Relaxed surfaces of Pb7Tl (Fm-3m)

Miller indices refer to the conventional cell with roughly a = 9.9 Å. A slab's termination, or an adsorbate's site, needn't be the most stable one. Unless it was free, the lattice is the bulk crystal's, which may come from another functional.

A (111) slab (21 Pb and 3 Tl atoms), relaxed in r2SCAN with the first 8 atoms held:
24
Lattice="7.0466 0 0 -3.5233 6.1026 0 0 0 28.8039" pbc="T T F"
Pb 0 2.034 12.964
Tl 3.523 2.034 12.964
Pb -1.762 5.085 12.964
Pb 1.762 5.085 12.964
Pb 1.762 1.017 15.84
Pb 5.285 1.017 15.84
Pb 0 4.068 15.84
Pb 3.523 4.068 15.84
Tl 0 4.068 6.836
Pb 1.731 0.999 7.251
Pb 5.316 0.999 7.251
Pb 3.523 4.104 7.251
Pb 3.523 0.035 9.939
Pb 1.792 3.034 9.939
Pb 5.254 3.034 9.939
Pb 0 0 9.98
Tl 0 0 18.772
Pb -1.754 3.056 18.874
Pb 1.754 3.056 18.874
Pb 0 6.094 18.874
Pb 3.523 2.034 21.553
Pb 0 2.121 21.617
Pb -1.687 5.042 21.617
Pb 1.687 5.042 21.617

A (100) slab (21 Pb and 3 Tl atoms), relaxed in r2SCAN with the first 8 atoms held:
24
Lattice="7.0466 0 0 0 7.0466 0 0 0 26.8768" pbc="T T F"
Tl 0 0 12.193
Pb 3.523 0 12.193
Pb 0 3.523 12.193
Pb 3.523 3.523 12.193
Pb 1.762 1.762 14.684
Pb 5.285 1.762 14.684
Pb 1.762 5.285 14.684
Pb 5.285 5.285 14.684
Tl 3.523 3.523 6.877
Pb 0 0 7.282
Pb 3.523 0 7.318
Pb 0 3.523 7.318
Pb 1.767 1.767 9.565
Pb 5.28 1.767 9.565
Pb 1.767 5.28 9.565
Pb 5.28 5.28 9.565
Tl 3.523 3.523 17.175
Pb 0 0 17.343
Pb 3.523 0 17.351
Pb 0 3.523 17.351
Pb 1.777 1.777 19.635
Pb 5.269 1.777 19.635
Pb 1.777 5.269 19.635
Pb 5.269 5.269 19.635

A (311) slab (28 Pb and 4 Tl atoms), relaxed in r2SCAN with the first 12 atoms held:
32
Lattice="7.0466 0 0 -3.5233 11.6855 0 0 0 26.4388" pbc="T T F"
Pb 1.762 3.718 11.717
Pb 5.285 3.718 11.717
Pb 0 9.561 11.717
Tl 3.523 9.561 11.717
Pb 0 1.062 13.219
Pb 3.523 1.062 13.219
Pb -1.762 6.905 13.219
Pb 1.762 6.905 13.219
Tl 0 4.249 14.722
Pb 3.523 4.249 14.722
Pb -1.762 10.092 14.722
Pb 1.762 10.092 14.722
Pb 3.526 0.027 7.387
Pb 0.002 0.066 7.434
Tl 3.525 3.33 8.475
Pb 0.005 3.155 8.831
Pb -1.701 9.275 8.762
Pb 1.703 9.276 8.761
Pb 1.773 0.648 10.177
Pb 5.275 0.651 10.175
Pb -0.026 6.386 10.324
Pb 3.522 6.283 10.361
Pb 1.82 1.53 16.114
Pb 5.234 1.533 16.122
Pb 3.52 7.401 16.206
Pb -0.006 7.417 16.286
Pb 3.526 10.425 17.631
Pb 1.768 4.908 17.659
Pb 5.278 4.898 17.652
Tl -0.009 10.704 18.064
Pb -1.836 7.913 19.012
Pb 1.808 7.921 19.007

A (110) slab (21 Pb and 3 Tl atoms), relaxed in r2SCAN:
24
Lattice="7.0466 0 0 0 9.9655 0 0 0 24.99" pbc="T T F"
Pb 1.761 2.502 7.506
Pb 5.285 2.502 7.506
Tl 3.523 9.813 8.821
Pb 0 0.125 9.048
Pb 0 4.871 8.988
Pb 3.523 4.882 9.059
Pb 1.779 7.543 10.748
Pb 5.268 7.543 10.748
Pb 1.742 2.517 10.789
Pb 5.304 2.517 10.789
Pb 3.523 5.047 12.495
Tl 0 5.064 12.495
Pb 0 9.921 12.495
Pb 3.523 9.92 12.495
Pb 1.742 2.517 14.201
Pb 5.304 2.517 14.201
Pb 1.779 7.543 14.242
Pb 5.268 7.543 14.242
Pb 0 0.125 15.942
Pb 3.523 4.882 15.931
Pb 0 4.871 16.002
Tl 3.523 9.813 16.169
Pb 1.761 2.502 17.484
Pb 5.285 2.502 17.484
